Relaxed crystal structures

Cs2HgCl4 (Pnma), relaxed in r2SCAN+rVV10:
{"group": "Pnma", "cell": {"a": 9.869, "b": 7.432, "c": 13.138}, "sites": [["Cs", "4c", 0.6152, 0.25, 0.4146], ["Cs", "4c", 0.4814, 0.25, 0.8287], ["Hg", "4c", 0.2123, 0.25, 0.423], ["Cl", "4c", 0.9649, 0.25, 0.4024], ["Cl", "4c", 0.3224, 0.25, 0.5964], ["Cl", "8d", 0.3271, 0.9829, 0.3456]]}

Rb2GeCl4 (P21212), relaxed in r2SCAN+rVV10:
{"group": "P2_12_12", "cell": {"a": 7.854, "b": 12.425, "c": 4.615}, "sites": [["Rb", "4c", 0.0839, 0.3169, 0.0013], ["Ge", "2a", 0, 0, 0.5485], ["Cl", "4c", 0.1308, 0.8032, 0.5103], ["Cl", "4c", 0.2092, 0.0519, 0.9024]]}

Cs2GeCl4 (P21212), relaxed in r2SCAN+rVV10:
{"group": "P2_12_12", "cell": {"a": 8.204, "b": 12.79, "c": 4.82}, "sites": [["Cs", "4c", 0.0779, 0.321, 0.0007], ["Ge", "2a", 0, 0, 0.5383], ["Cl", "4c", 0.1312, 0.81, 0.5081], ["Cl", "4c", 0.1968, 0.0537, 0.8732]]}

Rb2GeCl4 (Pnma), no spin, relaxed in r2SCAN+rVV10:
{"group": "Pnma", "cell": {"a": 8.874, "b": 6.768, "c": 14.025}, "sites": [["Rb", "4c", 0.0497, 0.25, 0.2127], ["Rb", "4c", 0.0887, 0.25, 0.5845], ["Ge", "4c", 0.1084, 0.25, 0.9521], ["Cl", "4c", 0.3589, 0.25, 0.0989], ["Cl", "4c", 0.434, 0.25, 0.6802], ["Cl", "8d", 0.2482, 0.5031, 0.887]]}

Cs2GeCl4 (Pnma), no spin, relaxed in r2SCAN+rVV10:
{"group": "Pnma", "cell": {"a": 9.313, "b": 6.993, "c": 14.461}, "sites": [["Cs", "4c", 0.0454, 0.25, 0.2131], ["Cs", "4c", 0.0963, 0.25, 0.587], ["Ge", "4c", 0.1209, 0.25, 0.9497], ["Cl", "4c", 0.3539, 0.25, 0.0927], ["Cl", "4c", 0.4486, 0.25, 0.6766], ["Cl", "8d", 0.2513, 0.4973, 0.8847]]}

Rb2GeCl4 (Pnma), relaxed in r2SCAN+rVV10:
{"group": "Pnma", "cell": {"a": 8.874, "b": 6.768, "c": 14.026}, "sites": [["Rb", "4c", 0.0497, 0.25, 0.2127], ["Rb", "4c", 0.0888, 0.25, 0.5847], ["Ge", "4c", 0.1084, 0.25, 0.9521], ["Cl", "4c", 0.3591, 0.25, 0.0988], ["Cl", "4c", 0.4341, 0.25, 0.6802], ["Cl", "8d", 0.2482, 0.5031, 0.887]]}

Cs2SiCl4 (Pnma), relaxed in r2SCAN+rVV10:
{"group": "Pnma", "cell": {"a": 9.356, "b": 6.966, "c": 14.394}, "sites": [["Cs", "4c", 0.0583, 0.25, 0.2034], ["Cs", "4c", 0.1016, 0.25, 0.5835], ["Si", "4c", 0.1162, 0.25, 0.9396], ["Cl", "4c", 0.3756, 0.25, 0.099], ["Cl", "4c", 0.4568, 0.25, 0.6789], ["Cl", "8d", 0.2457, 0.4865, 0.8827]]}

Cs2GeCl4 (Pnma), relaxed in r2SCAN+rVV10:
{"group": "Pnma", "cell": {"a": 9.314, "b": 6.992, "c": 14.46}, "sites": [["Cs", "4c", 0.0455, 0.25, 0.2131], ["Cs", "4c", 0.0962, 0.25, 0.5871], ["Ge", "4c", 0.1209, 0.25, 0.9497], ["Cl", "4c", 0.3539, 0.25, 0.0926], ["Cl", "4c", 0.4486, 0.25, 0.6766], ["Cl", "8d", 0.2513, 0.4973, 0.8847]]}

Tl2ZnCl4 (Pnma), relaxed in r2SCAN+rVV10:
{"group": "Pnma", "cell": {"a": 9.034, "b": 7.004, "c": 12.373}, "sites": [["Tl", "4c", 0.6195, 0.25, 0.4332], ["Tl", "4c", 0.4798, 0.25, 0.8253], ["Zn", "4c", 0.2193, 0.25, 0.4233], ["Cl", "4c", 0.9726, 0.25, 0.4117], ["Cl", "4c", 0.3165, 0.25, 0.593], ["Cl", "8d", 0.324, 0.9912, 0.3468]]}

ZnGa2Cl4 (P21/c), relaxed in r2SCAN+rVV10:
{"group": "P2_1/n", "cell": {"a": 12.334, "b": 8.75, "c": 6.973, "beta": 91.82}, "sites": [["Ga", "4e", 0.4826, 0.6131, 0.2518], ["Ga", "4e", 0.827, 0.4618, 0.2714], ["Zn", "4e", 0.4343, 0.207, 0.2569], ["Cl", "4e", 0.438, 0.9522, 0.2384], ["Cl", "4e", 0.596, 0.3292, 0.2775], ["Cl", "4e", 0.3503, 0.3095, 0.9914], ["Cl", "4e", 0.3432, 0.2898, 0.5144]]}

Cs2GeCl4 (C2/m), relaxed in r2SCAN+rVV10:
{"group": "C2/m", "cell": {"a": 16.621, "b": 6.972, "c": 9.149, "beta": 117.63}, "sites": [["Cs", "4i", 0.4676, 0, 0.21], ["Cs", "4i", 0.1688, 0, 0.5231], ["Ge", "4i", 0.2025, 0, 0.0727], ["Cl", "4i", 0.3472, 0, 0.4233], ["Cl", "4i", 0.0742, 0, 0.792], ["Cl", "8j", 0.1415, 0.2464, 0.1592]]}
